Relaxed structures: GeIn4STe6

Biaxial strain was applied to GeIn4STe6 in the (0001) plane. Positive strain is tensile. Indices refer to the conventional cell of the ordered crystal (P-3m1). The atoms and the rest of the lattice relaxed, so that the only stress is the imposed one.

GeIn4STe6 (P-3m1), unstable to distortion according to a learned potential, relaxed in rev-vdW-DF2 (Quantum ESPRESSO):
{"group": "P-3m1", "cell": {"a": 4.225, "c": 22.707}, "sites": [["Ge", "1a", 0, 0, 0], ["In", "2d", "1/3", "2/3", 0.1635], ["In", "2d", "1/3", "2/3", 0.4261], ["S", "1b", 0, 0, 0.5], ["Te", "2c", 0, 0, 0.2312], ["Te", "2d", "1/3", "2/3", 0.6418], ["Te", "2d", "1/3", "2/3", 0.9258]]}

GeIn4STe6 (P-3m1), -1% biaxial strain in the (0001) plane, relaxed in r2SCAN+rVV10 (VASP):
{"group": "P-3m1", "cell": {"a": 4.144, "c": 23.536}, "sites": [["Ge", "1a", 0, 0, 0], ["In", "2d", "1/3", "2/3", 0.1593], ["In", "2d", "1/3", "2/3", 0.4278], ["S", "1b", 0, 0, 0.5], ["Te", "2c", 0, 0, 0.2243], ["Te", "2d", "1/3", "2/3", 0.6372], ["Te", "2d", "1/3", "2/3", 0.9278]]}

GeIn4STe6 (P-3m1), -1% biaxial strain in the (0001) plane, relaxed in rev-vdW-DF2 (Quantum ESPRESSO):
{"group": "P-3m1", "cell": {"a": 4.183, "c": 23.071}, "sites": [["Ge", "1a", 0, 0, 0], ["In", "2d", "1/3", "2/3", 0.1627], ["In", "2d", "1/3", "2/3", 0.427], ["S", "1b", 0, 0, 0.5], ["Te", "2c", 0, 0, 0.2301], ["Te", "2d", "1/3", "2/3", 0.641], ["Te", "2d", "1/3", "2/3", 0.9261]]}

GeIn4STe6 (P-3m1), -2% biaxial strain in the (0001) plane, relaxed in r2SCAN+rVV10 (VASP):
{"group": "P-3m1", "cell": {"a": 4.102, "c": 23.756}, "sites": [["Ge", "1a", 0, 0, 0], ["In", "2d", "1/3", "2/3", 0.1589], ["In", "2d", "1/3", "2/3", 0.4284], ["S", "1b", 0, 0, 0.5], ["Te", "2c", 0, 0, 0.2242], ["Te", "2d", "1/3", "2/3", 0.6372], ["Te", "2d", "1/3", "2/3", 0.9278]]}

GeIn4STe6 (P-3m1), -2% biaxial strain in the (0001) plane, relaxed in rev-vdW-DF2 (Quantum ESPRESSO):
{"group": "P-3m1", "cell": {"a": 4.14, "c": 23.38}, "sites": [["Ge", "1a", 0, 0, 0], ["In", "2d", "1/3", "2/3", 0.1618], ["In", "2d", "1/3", "2/3", 0.4278], ["S", "1b", 0, 0, 0.5], ["Te", "2c", 0, 0, 0.2293], ["Te", "2d", "1/3", "2/3", 0.6407], ["Te", "2d", "1/3", "2/3", 0.9263]]}

GeIn4STe6 (P-3m1), -3% biaxial strain in the (0001) plane, relaxed in r2SCAN+rVV10 (VASP):
{"group": "P-3m1", "cell": {"a": 4.061, "c": 23.964}, "sites": [["Ge", "1a", 0, 0, 0], ["In", "2d", "1/3", "2/3", 0.1587], ["In", "2d", "1/3", "2/3", 0.4289], ["S", "1b", 0, 0, 0.5], ["Te", "2c", 0, 0, 0.2244], ["Te", "2d", "1/3", "2/3", 0.6374], ["Te", "2d", "1/3", "2/3", 0.9278]]}

GeIn4STe6 (P-3m1), -3% biaxial strain in the (0001) plane, relaxed in rev-vdW-DF2 (Quantum ESPRESSO):
{"group": "P-3m1", "cell": {"a": 4.098, "c": 23.644}, "sites": [["Ge", "1a", 0, 0, 0], ["In", "2d", "1/3", "2/3", 0.1613], ["In", "2d", "1/3", "2/3", 0.4285], ["S", "1b", 0, 0, 0.5], ["Te", "2c", 0, 0, 0.2291], ["Te", "2d", "1/3", "2/3", 0.6408], ["Te", "2d", "1/3", "2/3", 0.9264]]}

GeIn4STe6 (P-3m1), -3% biaxial strain in the (0001) plane, other dimensions held, relaxed in r2SCAN+rVV10 (VASP):
{"group": "P-3m1", "cell": {"a": 4.061, "c": 23.308}, "sites": [["Ge", "1a", 0, 0, 0], ["In", "2d", "1/3", "2/3", 0.1611], ["In", "2d", "1/3", "2/3", 0.4278], ["S", "1b", 0, 0, 0.5], ["Te", "2c", 0, 0, 0.2282], ["Te", "2d", "1/3", "2/3", 0.6399], ["Te", "2d", "1/3", "2/3", 0.9267]]}

GeIn4STe6 (P-3m1), -3% biaxial strain in the (0001) plane, other dimensions held, relaxed in rev-vdW-DF2 (Quantum ESPRESSO):
{"group": "P-3m1", "cell": {"a": 4.098, "c": 22.709}, "sites": [["Ge", "1a", 0, 0, 0], ["In", "2d", "1/3", "2/3", 0.1643], ["In", "2d", "1/3", "2/3", 0.4271], ["S", "1b", 0, 0, 0.5], ["Te", "2c", 0, 0, 0.2347], ["Te", "2d", "1/3", "2/3", 0.6441], ["Te", "2d", "1/3", "2/3", 0.9248]]}
